Relaxed structures: Fm-3m Al(111) on I4/mcm Pt3Ge(101)

4 cells of Al(111) on 1 of Pt3Ge(101), with [1-10] along [010]; the film is strained by −0.4% and −1.9% in the plane and +1.1% along its normal. The learned potential PET-MAD placed the film on the substrate, for up to three pairs of terminations. DFT then relaxed up to 6 Å on each side of the interface, with the rest of the substrate held and the rest of the film rigid, and the same atoms of each slab alone.

The interface (24 Al, 6 Ge and 18 Pt atoms), relaxed in r2SCAN+rVV10:
48
Lattice="5.5188 0 0 2.7594 4.8511 0 0 0 38.4" pbc="T T F"
Ge 5.639 3.516 6.522
Pt 1.71 0.767 6.652
Pt 2.572 3.594 6.829
Pt 4.367 1.437 6.897
Pt 6.441 2.44 8.746
Ge 5.339 0.242 8.864
Pt 2.816 0.325 9.117
Pt 3.8 2.965 9.297
Pt 7.24 4.014 11.011
Ge 2.759 1.783 11.276
Pt 5.519 1.783 11.276
Pt 4.46 4.391 11.54
Pt 3.818 0.744 13.281
Ge 5.462 3.34 13.518
Pt 2.832 3.357 13.53
Pt 1.034 1.156 13.794
Pt 4.474 2.159 15.701
Pt 5.415 4.828 15.778
Ge 0.186 0.02 15.904
Pt 1.714 2.769 15.969
Ge 2.965 1.601 17.766
Pt 5.908 1.633 18.282
Pt 4.12 3.815 18.281
Pt 6.842 4.266 18.354
Al 1.528 0.766 20.306
Al 4.26 0.862 20.347
Al 2.82 3.206 20.313
Al 5.615 3.222 20.323
Al 1.478 2.425 22.624
Al 4.249 2.427 22.631
Al 2.865 4.844 22.593
Al 5.623 4.843 22.622
Al 2.846 1.604 24.944
Al 5.606 1.604 24.944
Al 4.226 4.03 24.944
Al 6.986 4.03 24.944
Al 1.467 0.796 27.266
Al 4.226 0.796 27.266
Al 2.846 3.221 27.266
Al 5.606 3.221 27.266
Al 1.469 2.398 29.581
Al 4.228 2.398 29.581
Al 2.848 4.824 29.581
Al 5.608 4.824 29.581
Al 2.845 1.576 31.915
Al 5.604 1.576 31.915
Al 4.224 4.002 31.915
Al 6.984 4.002 31.915

The slab of I4/mcm Pt3Ge(101) alone (6 Ge and 18 Pt atoms), relaxed in r2SCAN+rVV10:
24
Lattice="5.5188 0 0 2.7594 4.8511 0 0 0 25.6" pbc="T T F"
Ge 5.639 3.516 6.904
Pt 1.71 0.767 7.034
Pt 2.572 3.594 7.211
Pt 4.367 1.437 7.28
Pt 6.441 2.44 9.129
Ge 5.339 0.242 9.246
Pt 2.816 0.325 9.5
Pt 3.8 2.965 9.679
Pt 7.24 4.014 11.393
Ge 2.759 1.783 11.659
Pt 5.519 1.783 11.659
Pt 4.46 4.391 11.923
Pt 3.818 0.744 13.664
Pt 2.744 3.311 13.853
Ge 5.577 3.333 13.911
Pt 1.014 1.047 14.208
Pt 4.486 2.287 15.885
Pt 2.723 0.061 16.133
Ge 0.138 0.115 16.401
Pt 1.802 2.762 16.38
Pt 3.957 3.762 18.32
Pt 5.774 1.629 18.404
Pt 6.674 4.414 18.549
Ge 2.706 1.661 18.612

The strained slab of Fm-3m Al(111) alone (24 Al atoms), relaxed in r2SCAN+rVV10:
24
Lattice="5.5188 0 0 2.7594 4.8511 0 0 0 25.6" pbc="T T F"
Al 1.503 0.814 6.945
Al 4.262 0.814 6.945
Al 2.882 3.239 6.945
Al 5.642 3.239 6.945
Al 1.498 2.416 9.314
Al 4.258 2.416 9.314
Al 2.878 4.841 9.314
Al 5.638 4.841 9.314
Al 2.866 1.598 11.639
Al 5.625 1.598 11.639
Al 4.246 4.024 11.639
Al 7.005 4.024 11.639
Al 1.486 0.789 13.961
Al 4.246 0.789 13.961
Al 2.866 3.215 13.961
Al 5.625 3.215 13.961
Al 1.488 2.392 16.276
Al 4.248 2.392 16.276
Al 2.868 4.817 16.276
Al 5.627 4.817 16.276
Al 2.864 1.57 18.611
Al 5.624 1.57 18.611
Al 4.244 3.995 18.611
Al 7.003 3.995 18.611
